Relaxed point defects in Ag2HgSiTe4 (I-42m)

Each is one defect in a periodic cell, named by the atoms that it adds and removes. Nearby atoms may have rearranged, and its site needn't be the most stable one. Unless it was free, the lattice is the bulk crystal's, which may come from another functional.

Nb in place of one Ag atom (Ag11Hg6NbSi6Te24, charge +4), loosely relaxed in r2SCAN+rVV10:
48
Lattice="3.1388 -9.4163 -6.2901 3.1388 9.4163 -6.2901 9.4163 -3.1388 6.2901" pbc="T T T"
Ag 6.377 -3.208 -9.377
Nb 6.246 3.101 -9.421
Te 7.741 -4.914 -7.76
Te 4.834 -1.554 -7.834
Te 11.082 -1.374 -7.845
Te 7.636 1.459 -7.79
Te 4.902 4.775 -7.844
Si 6.343 -6.382 -6.268
Hg 9.453 -3.149 -6.288
Si 6.146 -0.089 -6.247
Te 11.27 -4.768 -4.782
Te 7.637 -1.51 -4.784
Te 14.048 -1.375 -4.792
Te 10.992 1.369 -4.755
Te 7.791 -7.695 -4.701
Te 4.738 -4.929 -4.681
Te 4.829 1.415 -4.72
Te 7.745 4.878 -4.687
Te 4.905 7.642 -4.716
Ag 6.247 -9.318 -3.187
Ag 9.542 -6.189 -3.227
Ag 12.516 2.985 -3.206
Ag 6.327 3.12 -3.151
Ag 6.15 -3.111 -3.095
Ag 12.66 -3.114 -3.082
Ag 9.257 -0.054 -3.136
Ag 3.063 0.035 -3.144
Ag 9.452 6.311 -3.031
Te 8.009 -4.542 -1.65
Te 10.842 -7.988 -1.585
Te 10.793 -1.743 -1.617
Te 1.679 1.795 -1.567
Te 10.92 4.527 -1.573
Te 4.54 -1.606 -1.526
Te 7.991 1.729 -1.504
Hg 0.278 -0.203 -0.227
Si 9.336 -9.313 -0.055
Hg 12.258 -6.082 -0.11
Si 3.263 -3.101 0.033
Si 9.365 -3.127 -0.032
Hg 6.35 -0.008 0.038
Si 9.484 3.133 0.003
Hg 6.451 -6.035 0.12
Hg 12.377 -0.203 0.106
Te 7.973 -1.731 1.549
Te 10.941 1.729 1.536
Te 10.732 -4.515 1.601
Ag 9.401 0.053 3.039

Nb in place of one Ag atom (Ag11Hg6NbSi6Te24, charge +2, atomic moments summing to 1.6 μB), loosely relaxed in r2SCAN+rVV10:
48
Lattice="3.1388 -9.4163 -6.2901 3.1388 9.4163 -6.2901 9.4163 -3.1388 6.2901" pbc="T T T"
Ag 6.297 -3.156 -9.406
Nb 6.253 3.093 -9.431
Te 7.677 -4.861 -7.777
Te 4.828 -1.487 -7.811
Te 11.078 -1.396 -7.837
Te 7.695 1.398 -7.787
Te 4.832 4.832 -7.826
Si 6.294 -6.344 -6.273
Hg 9.401 -3.14 -6.284
Si 6.185 -0.052 -6.228
Te 14.022 -1.458 -4.859
Te 4.797 -4.851 -4.751
Te 11.227 -4.774 -4.777
Te 11.047 1.367 -4.754
Te 7.763 -7.691 -4.742
Te 7.649 -1.462 -4.74
Te 4.84 1.449 -4.724
Te 7.74 4.84 -4.694
Te 4.915 7.628 -4.713
Ag 6.273 -9.346 -3.19
Ag 9.49 -6.186 -3.227
Ag 12.509 3.053 -3.203
Ag 6.202 -3.143 -3.089
Ag 12.651 -3.103 -3.111
Ag 9.338 -0.052 -3.111
Ag 3.131 0.02 -3.132
Ag 6.263 3.158 -3.108
Ag 9.429 6.313 -3.073
Te 10.814 -7.976 -1.589
Te 8.011 -4.558 -1.59
Te 10.812 -1.757 -1.573
Te 1.688 1.754 -1.572
Te 10.877 4.543 -1.565
Te 4.563 -1.66 -1.509
Te 8 1.741 -1.542
Hg 0.239 -0.208 -0.182
Hg 12.35 -6.164 -0.067
Si 9.371 -9.358 -0.048
Si 3.239 -3.151 0.028
Si 9.393 -3.143 0.004
Hg 12.456 -0.11 0.031
Hg 6.353 0.008 0.011
Si 9.445 3.138 0.002
Hg 6.393 -6.141 0.083
Te 10.896 1.729 1.523
Te 10.791 -4.529 1.604
Te 7.986 -1.724 1.55
Ag 9.409 0.045 3.082

Nb in place of one Ag atom (Ag11Hg6NbSi6Te24, atomic moments summing to 1.4 μB), loosely relaxed in r2SCAN+rVV10:
48
Lattice="3.1388 -9.4163 -6.2901 3.1388 9.4163 -6.2901 9.4163 -3.1388 6.2901" pbc="T T T"
Ag 6.285 -3.137 -9.387
Nb 6.229 3.059 -9.449
Te 11.07 -1.418 -7.887
Te 7.716 1.441 -7.875
Te 4.841 4.788 -7.946
Te 7.711 -4.845 -7.806
Te 4.835 -1.456 -7.794
Si 6.281 -6.289 -6.284
Hg 9.418 -3.12 -6.288
Si 6.255 -0.02 -6.25
Hg 3.145 3.117 -6.257
Te 7.746 -7.697 -4.778
Te 11.191 -4.813 -4.781
Te 13.995 -1.521 -4.77
Te 11.071 1.334 -4.808
Te 4.84 7.653 -4.758
Te 7.648 -1.487 -4.726
Te 4.861 1.428 -4.722
Te 7.702 4.866 -4.75
Te 4.806 -4.863 -4.619
Ag 6.267 -9.393 -3.243
Ag 9.446 -6.228 -3.206
Ag 12.486 3.053 -3.247
Ag 12.553 -3.148 -3.06
Ag 9.381 -0.059 -3.149
Ag 3.113 0.014 -3.149
Ag 6.282 3.16 -3.128
Ag 9.421 6.286 -3.117
Ag 6.221 -3.115 -3
Te 8.018 -4.562 -1.552
Te 8.031 1.739 -1.567
Te 1.705 1.764 -1.572
Te 10.887 4.544 -1.583
Te 10.822 -7.954 -1.54
Te 10.829 -1.708 -1.512
Te 4.549 -1.622 -1.484
Si 9.397 -9.427 -0.057
Hg 0.097 -0.052 -0.051
Hg 12.522 -6.271 0.048
Si 3.16 -3.144 -0.008
Si 9.412 -3.14 0.015
Hg 6.385 0.031 0.001
Si 9.46 3.157 -0.016
Hg 6.312 -6.215 0.061
Te 10.877 1.742 1.527
Te 10.811 -4.556 1.573
Te 8.003 -1.717 1.559
Ag 9.398 0.064 3.128

Nb in place of one Ag atom (Ag11Hg6NbSi6Te24, charge -2, atomic moments summing to 1.4 μB), loosely relaxed in r2SCAN+rVV10:
48
Lattice="3.1388 -9.4163 -6.2901 3.1388 9.4163 -6.2901 9.4163 -3.1388 6.2901" pbc="T T T"
Ag 6.278 -3.13 -9.363
Te 7.673 1.554 -8.07
Te 4.922 4.821 -8.05
Te 7.75 -4.86 -7.858
Te 11.036 -1.429 -7.864
Te 4.834 -1.48 -7.758
Hg 3.208 -9.376 -6.27
Si 6.302 -6.273 -6.329
Si 12.529 -0.054 -6.315
Si 6.348 -0.023 -6.295
Hg 9.422 -3.164 -6.228
Hg 9.346 3.046 -6.239
Hg 3.268 3.319 -6.195
Te 7.748 -7.705 -4.811
Te 11.081 1.288 -4.771
Te 4.88 1.405 -4.798
Te 7.671 4.86 -4.789
Te 4.794 7.656 -4.775
Te 11.162 -4.847 -4.744
Te 4.895 -4.746 -4.717
Te 7.668 -1.558 -4.707
Te 13.944 -1.53 -4.695
Ag 6.268 -9.416 -3.269
Nb 3.146 -6.234 -3.332
Ag 9.395 -6.241 -3.169
Ag 3.159 0.017 -3.182
Ag 6.282 3.1 -3.18
Ag 12.439 3.061 -3.212
Ag 9.406 -0.17 -3.129
Ag 9.361 6.257 -3.121
Ag 12.504 -3.182 -2.977
Ag 6.276 -3.112 -2.897
Te 10.784 -8.016 -1.551
Te 1.713 1.745 -1.594
Te 8.086 1.75 -1.618
Te 8.006 -4.622 -1.459
Te 4.576 -1.579 -1.472
Te 10.871 4.575 -1.542
Te 10.882 -1.677 -1.391
Hg 12.441 -6.279 0.021
Si 3.16 -3.111 -0.026
Si 9.422 -3.145 0.028
Hg 6.451 0.085 0.003
Si 9.435 3.174 0.001
Te 10.786 -4.56 1.609
Te 7.975 -1.748 1.562
Te 10.8 1.792 1.571
Ag 9.387 0.023 3.123

Nb in place of one Ag atom (Ag11Hg6NbSi6Te24, charge -1, atomic moments summing to 0.8 μB), relaxed in r2SCAN+rVV10:
48
Lattice="3.1388 -9.4163 -6.2901 3.1388 9.4163 -6.2901 9.4163 -3.1388 6.2901" pbc="T T T"
Nb 6.156 3.093 -9.529
Ag 6.258 -3.127 -9.346
Te 7.654 1.514 -8.014
Te 11.061 -1.41 -7.878
Te 4.861 4.807 -7.935
Te 7.727 -4.825 -7.797
Te 4.797 -1.465 -7.756
Si 6.281 -6.257 -6.261
Si 6.287 -0.001 -6.281
Hg 9.394 3.098 -6.255
Hg 3.094 -3.144 -6.152
Hg 9.421 -3.104 -6.242
Hg 3.184 3.144 -6.236
Te 7.741 -7.707 -4.785
Te 11.172 -4.827 -4.768
Te 13.94 -1.569 -4.809
Te 11.094 1.311 -4.787
Te 7.683 4.857 -4.786
Te 7.642 -1.498 -4.713
Te 4.87 1.418 -4.727
Te 4.793 7.664 -4.749
Te 4.812 -4.824 -4.561
Ag 6.26 -9.404 -3.245
Ag 9.409 -6.228 -3.194
Ag 12.473 3.046 -3.21
Ag 9.375 -0.069 -3.136
Ag 3.112 0.039 -3.139
Ag 6.269 3.166 -3.137
Ag 9.371 6.286 -3.147
Ag 12.532 -3.16 -3.031
Ag 6.248 -3.092 -2.929
Te 1.706 1.795 -1.567
Te 8.044 1.768 -1.577
Te 10.872 4.576 -1.588
Te 10.813 -7.936 -1.525
Te 8.015 -4.571 -1.504
Te 10.835 -1.689 -1.481
Te 4.557 -1.575 -1.47
Si 9.402 -9.426 -0.053
Si 3.16 -3.101 0.004
Si 9.416 -3.13 0.034
Hg 0.11 -0.025 -0.046
Hg 6.424 0.061 0.015
Si 9.466 3.18 -0.01
Te 10.868 1.756 1.528
Te 10.792 -4.543 1.612
Te 8.001 -1.711 1.578
Ag 9.388 0.088 3.143

Nb in place of one Ag atom (Ag11Hg6NbSi6Te24, charge +1, atomic moments summing to 0.8 μB), loosely relaxed in r2SCAN+rVV10:
48
Lattice="3.1388 -9.4163 -6.2901 3.1388 9.4163 -6.2901 9.4163 -3.1388 6.2901" pbc="T T T"
Ag 6.302 -3.14 -9.378
Nb 6.269 3.113 -9.425
Te 4.819 4.82 -7.92
Te 7.714 -4.853 -7.787
Te 4.835 -1.48 -7.772
Te 11.068 -1.389 -7.844
Te 7.699 1.431 -7.844
Si 6.296 -6.29 -6.26
Hg 9.398 -3.113 -6.274
Si 6.227 -0.027 -6.221
Te 11.23 -4.756 -4.767
Te 14.056 -1.465 -4.787
Te 11.044 1.368 -4.771
Te 7.77 -7.666 -4.743
Te 4.805 -4.833 -4.675
Te 7.655 -1.458 -4.705
Te 4.85 1.451 -4.714
Te 7.735 4.876 -4.701
Te 4.909 7.649 -4.698
Ag 6.289 -9.337 -3.198
Ag 9.489 -6.167 -3.216
Ag 12.468 3.085 -3.22
Ag 12.642 -3.106 -3.066
Ag 3.145 0.017 -3.125
Ag 9.362 -0.043 -3.097
Ag 6.291 3.157 -3.12
Ag 9.432 6.327 -3.072
Ag 6.226 -3.123 -3.026
Te 10.797 -7.966 -1.564
Te 1.715 1.766 -1.558
Te 8.019 -4.559 -1.548
Te 10.832 -1.729 -1.529
Te 4.564 -1.641 -1.477
Te 8.019 1.754 -1.525
Te 10.885 4.571 -1.543
Hg 0.223 -0.149 -0.13
Si 9.387 -9.397 -0.024
Hg 12.405 -6.223 -0.013
Si 3.189 -3.154 0.015
Si 9.411 -3.132 0.025
Hg 6.357 0.026 0.027
Hg 12.538 -0.038 0.013
Si 9.458 3.158 0.021
Hg 6.33 -6.178 0.064
Te 10.905 1.744 1.536
Te 10.809 -4.533 1.607
Te 8.006 -1.703 1.569
Ag 9.422 0.067 3.124

Nb in place of one Ag atom (Ag11Hg6NbSi6Te24, charge +3, atomic moments summing to 0.8 μB), loosely relaxed in r2SCAN+rVV10:
48
Lattice="3.1388 -9.4163 -6.2901 3.1388 9.4163 -6.2901 9.4163 -3.1388 6.2901" pbc="T T T"
Ag 6.341 -3.189 -9.389
Nb 6.249 3.11 -9.41
Te 7.7 -4.885 -7.759
Te 4.841 -1.508 -7.844
Te 11.083 -1.374 -7.836
Te 7.652 1.466 -7.768
Te 4.885 4.791 -7.795
Si 6.321 -6.373 -6.266
Hg 9.419 -3.14 -6.296
Si 6.156 -0.067 -6.24
Te 4.746 -4.908 -4.765
Te 11.263 -4.748 -4.796
Te 7.629 -1.482 -4.766
Te 14.071 -1.384 -4.845
Te 7.779 -7.7 -4.715
Te 4.834 1.447 -4.726
Te 11.024 1.369 -4.739
Te 7.755 4.849 -4.685
Te 4.933 7.618 -4.702
Ag 9.534 -6.177 -3.253
Ag 6.248 -9.323 -3.172
Ag 12.54 3.013 -3.197
Ag 6.16 -3.151 -3.118
Ag 12.691 -3.086 -3.128
Ag 9.3 -0.069 -3.123
Ag 3.102 0.033 -3.135
Ag 6.278 3.151 -3.123
Ag 9.447 6.318 -3.047
Te 10.831 -7.984 -1.605
Te 8.015 -4.555 -1.639
Te 10.804 -1.771 -1.615
Te 1.679 1.782 -1.573
Te 10.913 4.535 -1.573
Te 4.573 -1.631 -1.523
Te 8.007 1.742 -1.543
Hg 0.307 -0.237 -0.22
Hg 12.279 -6.084 -0.149
Si 9.358 -9.315 -0.05
Si 3.286 -3.122 0.03
Si 9.38 -3.142 -0.024
Hg 6.362 0.023 0.015
Si 9.463 3.139 -0.013
Hg 6.468 -6.062 0.129
Hg 12.364 -0.188 0.097
Te 7.974 -1.735 1.53
Te 10.911 1.744 1.531
Te 10.768 -4.522 1.597
Ag 9.401 0.038 3.033

Ni in place of one Ag atom (Ag11Hg6NiSi6Te24, charge +1, atomic moments summing to 1.6 μB), loosely relaxed in r2SCAN+rVV10:
48
Lattice="3.1388 -9.4163 -6.2901 3.1388 9.4163 -6.2901 9.4163 -3.1388 6.2901" pbc="T T T"
Hg 6.307 -0.011 -12.536
Ag 6.283 -3.134 -9.435
Ag 9.405 0.008 -9.404
Te 7.573 1.49 -7.939
Te 4.935 4.7 -7.948
Te 7.634 -4.854 -7.759
Te 4.825 -1.453 -7.825
Te 11.149 -1.421 -7.785
Hg 9.395 -3.152 -6.279
Si 6.211 0.01 -6.289
Si 6.244 -6.345 -6.247
Te 11.194 -4.802 -4.753
Te 7.677 -1.397 -4.771
Te 11.095 1.434 -4.774
Te 4.822 1.459 -4.758
Te 4.898 7.634 -4.768
Te 7.73 -7.718 -4.727
Te 4.727 -4.95 -4.678
Te 7.734 4.817 -4.736
Te 14.13 -1.302 -4.615
Ag 9.452 -6.227 -3.174
Ag 6.208 -3.141 -3.214
Ag 12.621 -3.082 -3.153
Ag 3.145 -0.008 -3.155
Ni 3.193 -6.263 -3.129
Ag 9.398 0.006 -3.137
Ag 12.579 3.075 -3.13
Ag 6.225 3.177 -3.117
Ag 9.437 6.279 -3.112
Te 7.968 -4.544 -1.595
Te 10.81 -1.742 -1.566
Te 7.976 1.744 -1.551
Te 10.848 -7.975 -1.549
Te 4.563 -1.713 -1.534
Te 1.696 1.689 -1.54
Te 10.898 4.559 -1.523
Hg 6.269 -6.272 -0.073
Hg 12.515 -0.02 -0.054
Si 9.461 -9.379 0.036
Hg 12.52 -6.265 0.02
Si 3.19 -3.212 -0.025
Si 9.391 -3.152 -0.006
Hg 6.314 -0.006 -0.008
Si 9.431 3.135 0.002
Te 7.997 -1.716 1.542
Te 10.869 1.707 1.517
Te 10.818 -4.556 1.553
Ag 9.429 0.011 3.144

Ni in place of one Ag atom (Ag11Hg6NiSi6Te24, charge +3, atomic moments summing to 1.6 μB), relaxed in r2SCAN+rVV10:
48
Lattice="3.1388 -9.4163 -6.2901 3.1388 9.4163 -6.2901 9.4163 -3.1388 6.2901" pbc="T T T"
Ag 6.285 -3.136 -9.43
Ag 9.41 0.004 -9.401
Te 4.956 4.706 -8.009
Te 7.61 1.482 -7.912
Te 7.64 -4.854 -7.753
Te 4.814 -1.456 -7.824
Te 11.137 -1.428 -7.793
Hg 9.391 -3.135 -6.269
Si 6.207 0.021 -6.285
Si 6.209 -6.327 -6.231
Hg 3.179 9.367 -6.236
Te 11.187 -4.81 -4.76
Te 7.659 -1.4 -4.767
Te 11.107 1.421 -4.767
Te 4.81 1.46 -4.751
Te 4.921 7.623 -4.764
Te 7.707 -7.709 -4.728
Te 4.693 -4.925 -4.65
Te 7.747 4.826 -4.729
Te 14.12 -1.283 -4.647
Ag 9.44 -6.234 -3.182
Ag 6.217 -3.155 -3.193
Ag 12.635 -3.091 -3.18
Ni 3.198 -6.331 -3.138
Ag 3.13 -0.014 -3.135
Ag 9.377 0.003 -3.141
Ag 12.56 3.075 -3.13
Ag 6.237 3.172 -3.123
Ag 9.433 6.291 -3.11
Te 10.869 -7.947 -1.559
Te 7.965 -4.564 -1.584
Te 10.847 -1.711 -1.591
Te 4.585 -1.701 -1.534
Te 1.668 1.687 -1.533
Te 7.965 1.731 -1.542
Te 10.901 4.58 -1.534
Hg 12.554 0.007 -0.067
Si 9.448 -9.38 0.01
Hg 6.276 -6.289 -0.031
Hg 12.508 -6.243 0.044
Si 3.191 -3.231 -0.039
Si 9.409 -3.139 -0.021
Hg 6.295 0 0.027
Si 9.447 3.145 -0.007
Te 7.999 -1.722 1.534
Te 10.881 1.699 1.506
Te 10.805 -4.548 1.562
Ag 9.418 0.008 3.132

Ni in place of one Ag atom (Ag11Hg6NiSi6Te24, atomic moments summing to 0.9 μB), relaxed in r2SCAN+rVV10:
48
Lattice="3.1388 -9.4163 -6.2901 3.1388 9.4163 -6.2901 9.4163 -3.1388 6.2901" pbc="T T T"
Hg 6.258 0.028 -12.491
Ag 6.285 -3.12 -9.438
Ag 9.377 0.028 -9.393
Te 7.566 1.566 -7.98
Te 4.966 4.678 -7.962
Te 7.64 -4.859 -7.774
Te 4.818 -1.454 -7.814
Te 11.127 -1.424 -7.818
Hg 9.402 -3.154 -6.293
Si 6.236 0.046 -6.337
Si 12.58 -0.002 -6.252
Si 6.239 -6.316 -6.232
Hg 3.163 -3.195 -6.22
Te 11.161 -4.837 -4.754
Te 7.704 -1.36 -4.811
Te 11.111 1.441 -4.781
Te 4.833 1.451 -4.766
Te 7.735 4.832 -4.752
Te 4.893 7.654 -4.781
Te 7.722 -7.724 -4.739
Te 4.789 -4.955 -4.603
Te 14.061 -1.317 -4.604
Ni 3.143 -6.27 -3.17
Ag 6.271 -3.105 -3.226
Ag 12.585 -3.114 -3.151
Ag 9.435 -6.259 -3.147
Ag 3.141 0.007 -3.144
Ag 9.414 0.017 -3.142
Ag 12.596 3.067 -3.11
Ag 6.236 3.177 -3.133
Ag 9.434 6.267 -3.108
Te 7.976 -4.538 -1.576
Te 10.818 -1.732 -1.551
Te 7.975 1.736 -1.553
Te 10.844 -7.99 -1.521
Te 4.569 -1.722 -1.547
Te 1.69 1.695 -1.518
Te 10.893 4.551 -1.519
Hg 6.256 -6.296 -0.086
Hg 12.546 0.007 -0.066
Si 3.17 -3.209 -0.038
Si 9.409 -3.157 0.007
Hg 6.298 -0.017 -0.015
Si 9.426 3.134 0.001
Te 7.999 -1.72 1.545
Te 10.863 1.707 1.522
Te 10.835 -4.572 1.553
Ag 9.423 0.009 3.152

Ni in place of one Ag atom (Ag31Hg16NiSi16Te64, charge -1), relaxed in r2SCAN+rVV10:
128
Lattice="12.555 12.555 0 -12.555 12.555 0 0 12.555 12.5802" pbc="T T T"
Si 3.137 9.41 -0.001
Hg -6.295 12.571 0.004
Hg 6.284 18.828 0.01
Si -3.142 21.962 0.001
Si 3.122 21.965 -0.001
Hg 0.114 6.203 0.13
Hg 12.444 12.645 0.118
Si -9.475 15.682 0.072
Si 9.469 15.695 0.075
Te -1.717 7.971 1.531
Te 4.554 7.977 1.547
Te -4.575 10.831 1.522
Te 1.71 10.842 1.53
Te 7.993 10.847 1.531
Te -1.705 14.271 1.54
Te 4.566 14.279 1.544
Te -4.576 17.094 1.532
Te 1.704 17.116 1.528
Te -1.719 20.536 1.548
Te 4.572 20.548 1.531
Te 1.704 23.397 1.526
Te -7.999 14.25 1.564
Te 7.991 17.122 1.563
Te 1.574 4.386 1.749
Te 10.951 14.413 1.759
Ag 3.101 6.234 3.078
Ag -0.011 9.417 3.126
Ag 6.281 9.432 3.138
Ag -3.138 12.555 3.119
Ag 3.151 12.563 3.135
Ag 9.44 12.587 3.102
Ag -3.161 18.83 3.133
Ag 3.156 18.84 3.123
Ag 0.023 21.962 3.148
Ni -0.007 28.227 3.147
Ag -6.291 15.695 3.171
Ag 0.01 15.706 3.164
Ag 6.291 15.688 3.174
Ag 9.471 18.802 3.19
Ag 6.285 21.972 3.168
Ag 3.103 25.127 3.183
Te 11.298 17.267 4.531
Te 1.283 26.642 4.542
Te 1.438 7.693 4.728
Te -1.424 11.126 4.743
Te -1.428 23.671 4.725
Te 4.85 11.123 4.76
Te -4.84 13.96 4.757
Te 1.439 13.972 4.765
Te 7.726 13.969 4.772
Te -7.721 17.407 4.751
Te -1.435 17.403 4.754
Te 4.848 17.399 4.753
Te 1.438 20.232 4.763
Te 7.723 20.233 4.755
Te -4.848 20.254 4.766
Te 4.838 23.675 4.751
Si 0.007 6.216 6.215
Hg 9.491 15.828 6.179
Si -0.006 25.158 6.217
Hg 3.045 28.166 6.169
Hg 3.119 9.42 6.287
Si -0.006 12.552 6.293
Si 6.274 12.565 6.295
Hg -3.146 15.697 6.307
Hg 3.144 15.707 6.315
Si -6.28 18.816 6.291
Si 0 18.82 6.3
Si 6.277 18.827 6.294
Hg -3.129 21.988 6.292
Hg 3.134 21.97 6.33
Hg 9.422 21.977 6.309
Si 6.271 25.1 6.291
Te 1.405 11.121 7.845
Te -1.423 13.973 7.841
Te 7.697 17.381 7.814
Te -7.706 20.244 7.826
Te 4.849 20.237 7.844
Te 11.136 20.203 7.775
Te -1.416 20.254 7.838
Te -4.85 23.693 7.834
Te 1.424 23.732 7.789
Te 7.707 23.682 7.835
Te -1.446 26.55 7.765
Te 4.846 26.549 7.793
Te 1.437 29.94 7.788
Te 4.841 13.971 7.853
Te -4.845 17.405 7.852
Te 1.412 17.39 7.854
Ag 9.416 18.83 9.409
Ag 12.521 21.95 9.419
Ag -6.277 21.982 9.417
Ag 0.038 22.003 9.406
Ag 6.285 21.981 9.435
Ag -3.12 25.142 9.42
Ag 3.148 25.129 9.421
Ag -0.005 28.246 9.387
Ag 6.306 28.216 9.449
Ag 3.133 31.365 9.423
Ag 3.111 12.568 9.459
Ag -0.004 15.69 9.48
Ag 6.254 15.729 9.458
Ag -3.115 18.826 9.465
Ag 3.123 18.836 9.464
Ag 9.426 25.102 9.457
Te -4.565 20.545 11.033
Te 7.999 20.527 11.032
Te -7.997 23.38 11.041
Te -1.711 23.392 11.025
Te 4.563 23.393 11.041
Te -4.568 26.822 11.032
Te 1.704 26.822 11.025
Te 4.575 29.648 11.04
Te -1.709 29.656 11.028
Te 1.713 33.08 11.023
Te 1.689 14.242 11.095
Te -1.688 17.127 11.105
Te 4.518 17.107 11.095
Te 1.69 20.541 11.065
Te 10.862 23.386 11.076
Te 8.044 26.821 11.086
Hg 6.275 18.837 12.563
Si -3.13 21.964 12.576
Hg -0.009 25.115 12.568
Hg 6.27 25.131 12.562
Si -3.138 28.243 12.575
Si 3.13 28.242 12.576
Hg -0.017 31.401 12.567

Pt in place of one Ag atom (Ag11Hg6PtSi6Te24, charge +3), loosely relaxed in r2SCAN+rVV10:
48
Lattice="3.1388 -9.4163 -6.2901 3.1388 9.4163 -6.2901 9.4163 -3.1388 6.2901" pbc="T T T"
Ag 6.278 -3.137 -9.384
Ag 9.38 0.05 -9.381
Te 4.844 -1.388 -7.855
Te 7.585 1.518 -7.87
Te 11.116 -1.414 -7.773
Te 4.954 4.701 -7.817
Te 7.601 -4.857 -7.717
Hg 9.359 -3.142 -6.27
Si 6.203 -6.384 -6.248
Si 6.182 0.023 -6.226
Te 4.598 -4.887 -4.793
Te 11.256 -4.727 -4.776
Te 14.262 -1.367 -4.791
Te 7.712 -7.714 -4.716
Te 7.644 -1.42 -4.736
Te 11.134 1.369 -4.723
Te 4.789 1.466 -4.709
Te 7.778 4.796 -4.67
Te 4.928 7.6 -4.703
Ag 9.452 -6.126 -3.25
Ag 6.148 -3.216 -3.236
Ag 12.697 -2.985 -3.225
Pt 3.149 -6.253 -3.127
Ag 3.145 -0.072 -3.144
Ag 9.358 -0.016 -3.094
Ag 12.657 2.996 -3.105
Ag 6.21 3.194 -3.089
Ag 9.458 6.316 -3.05
Te 10.809 -7.952 -1.643
Te 7.941 -4.563 -1.583
Te 10.817 -1.776 -1.597
Te 1.693 1.67 -1.585
Te 10.936 4.509 -1.587
Te 4.581 -1.733 -1.527
Te 7.974 1.769 -1.538
Hg 12.386 -6.127 -0.164
Hg 0.17 -0.182 -0.085
Si 9.479 -9.352 -0.009
Hg 6.346 -6.267 0.026
Si 9.368 -3.149 -0.014
Hg 12.419 -0.088 0.013
Hg 6.328 0.015 -0.008
Si 9.444 3.147 -0.001
Si 3.263 -3.211 0.054
Te 7.985 -1.713 1.535
Te 10.875 1.742 1.532
Te 10.785 -4.556 1.553
Ag 9.43 0.018 3.131

Pt in place of one Ag atom (Ag11Hg6PtSi6Te24, charge +1), relaxed in r2SCAN+rVV10:
48
Lattice="3.1388 -9.4163 -6.2901 3.1388 9.4163 -6.2901 9.4163 -3.1388 6.2901" pbc="T T T"
Ag 6.294 -3.071 -9.423
Pt 6.253 3.173 -9.328
Te 7.728 1.628 -7.899
Te 7.662 -4.831 -7.807
Te 4.836 -1.404 -7.807
Te 11.062 -1.409 -7.835
Te 4.783 4.633 -7.823
Si 6.306 -6.335 -6.289
Hg 3.156 -3.209 -6.262
Hg 9.358 -3.13 -6.268
Si 12.509 0.035 -6.294
Si 6.236 0.104 -6.315
Si 6.294 6.18 -6.303
Hg 3.117 -9.342 -6.243
Te 7.76 -7.741 -4.77
Te 11.173 -4.769 -4.755
Te 7.668 -1.345 -4.78
Te 4.859 7.679 -4.804
Te 4.803 -5.033 -4.678
Te 14.033 -1.247 -4.681
Te 11.111 1.443 -4.728
Te 4.819 1.473 -4.735
Te 7.728 4.852 -4.701
Ag 6.231 -3.16 -3.258
Ag 6.236 -9.38 -3.17
Ag 9.442 -6.228 -3.193
Ag 12.632 -3.06 -3.156
Ag 3.153 -0.025 -3.139
Ag 9.394 0.013 -3.12
Ag 12.596 3.102 -3.095
Ag 6.246 3.171 -3.121
Ag 9.434 6.311 -3.087
Te 7.977 -4.54 -1.59
Te 4.55 -1.778 -1.555
Te 10.801 -1.755 -1.561
Te 1.719 1.694 -1.551
Te 10.81 -7.976 -1.542
Te 7.96 1.735 -1.533
Te 10.882 4.572 -1.517
Hg 6.345 -6.197 0.032
Si 9.409 -3.184 0.008
Hg 6.312 -0.08 -0.03
Si 9.4 3.152 0.01
Hg 12.358 -0.066 0.088
Te 10.859 -4.593 1.548
Te 8.021 -1.734 1.551
Te 10.809 1.772 1.597
Ag 9.406 0.006 3.182
